Relaxed crystal structures

Rb2KGaF6 (Fm-3m), relaxed in r2SCAN:
{"group": "Fm-3m", "cell": {"a": 8.79}, "sites": [["Rb", "8c", 0.25, 0.25, 0.25], ["K", "4a", 0, 0, 0], ["Ga", "4b", 0.5, 0.5, 0.5], ["F", "24e", 0.2843, 0, 0]]}

RbBiF6 (R-3), relaxed in r2SCAN:
{"group": "R-3", "cell": {"a": 7.708, "c": 7.796}, "sites": [["Rb", "3b", 0, 0, 0.5], ["Bi", "3a", 0, 0, 0], ["F", "18f", 0.1755, -0.0546, 0.1542]]}

RbBiF6 (Fm-3m), relaxed in r2SCAN:
{"group": "Fm-3m", "cell": {"a": 9.585}, "sites": [["Rb", "4a", 0, 0, 0], ["Bi", "4b", 0.5, 0.5, 0.5], ["F", "24e", 0.2911, 0, 0]]}

RbBiF6 (R-3), relaxed in PBE0:
{"group": "R-3", "cell": {"a": 7.924, "c": 8.12}, "sites": [["Rb", "3b", 0, 0, 0.5], ["Bi", "3a", 0, 0, 0], ["F", "18f", 0.1586, -0.0689, 0.1459]]}

RbBiF6 (Fm-3m), relaxed in PBE0:
{"group": "Fm-3m", "cell": {"a": 9.627}, "sites": [["Rb", "4a", 0, 0, 0], ["Bi", "4b", 0.5, 0.5, 0.5], ["F", "24e", 0.2933, 0, 0]]}

RbNbF6 (R-3), relaxed in r2SCAN:
{"group": "R-3", "cell": {"a": 7.617, "c": 7.722}, "sites": [["Rb", "3b", 0, 0, 0.5], ["Nb", "3a", 0, 0, 0], ["F", "18f", 0.1658, -0.059, 0.1458]]}

RbNbF6 (Fm-3m), relaxed in r2SCAN:
{"group": "Fm-3m", "cell": {"a": 9.436}, "sites": [["Rb", "4a", 0, 0, 0], ["Nb", "4b", 0.5, 0.5, 0.5], ["F", "24e", 0.2981, 0, 0]]}

RbSbF6 (Fm-3m), relaxed in r2SCAN:
{"group": "Fm-3m", "cell": {"a": 9.387}, "sites": [["Rb", "4a", 0, 0, 0], ["Sb", "4b", 0.5, 0.5, 0.5], ["F", "24e", 0.2982, 0, 0]]}

RbHgNbF6 (F-43m), relaxed in r2SCAN:
{"group": "F-43m", "cell": {"a": 9.548}, "sites": [["Rb", "4a", 0, 0, 0], ["Nb", "4b", 0.5, 0.5, 0.5], ["Hg", "4c", 0.25, 0.25, 0.25], ["F", "24f", 0.3003, 0, 0]]}

Rb2ZrF6 (P-3m1), relaxed in r2SCAN:
{"group": "P-3m1", "cell": {"a": 6.125, "c": 4.769}, "sites": [["Rb", "2d", "1/3", "2/3", 0.6978], ["Zr", "1a", 0, 0, 0], ["F", "6i", 0.1593, -0.1593, 0.2304]]}

CsRbZrF6 (F-43m), relaxed in r2SCAN:
{"group": "F-43m", "cell": {"a": 9.497}, "sites": [["Rb", "4a", 0, 0, 0], ["Zr", "4b", 0.5, 0.5, 0.5], ["Cs", "4c", 0.25, 0.25, 0.25], ["F", "24f", 0.2877, 0, 0]]}

CsRbZrF6 (R3), relaxed in r2SCAN:
{"group": "R3", "cell": {"a": 6.751, "c": 16.192}, "sites": [["Cs", "3a", 0, 0, 0], ["Rb", "3a", 0, 0, 0.2519], ["Zr", "3a", 0, 0, 0.7506], ["F", "9b", 0.0546, 0.4963, 0.4895], ["F", "9b", 0.1488, 0.7597, 0.3458]]}

CsRbZrF6 (P3m1), relaxed in r2SCAN:
{"group": "P3m1", "cell": {"a": 6.282, "c": 4.882}, "sites": [["Cs", "1b", "1/3", "2/3", 0.7], ["Rb", "1c", "2/3", "1/3", 0.3102], ["Zr", "1a", 0, 0, -0.0046], ["F", "3d", 0.1539, -0.1539, 0.225], ["F", "3d", -0.1563, 0.1563, 0.7718]]}

RbTaF6 (P42/mcm), relaxed in r2SCAN:
{"group": "P4_2/mcm", "cell": {"a": 5.457, "c": 9.919}, "sites": [["Rb", "2d", 0.5, 0.5, 0.25], ["Ta", "2a", 0, 0, 0], ["F", "4i", 0.2481, 0.2481, 0], ["F", "8o", 0.1752, 0.1752, 0.365]]}
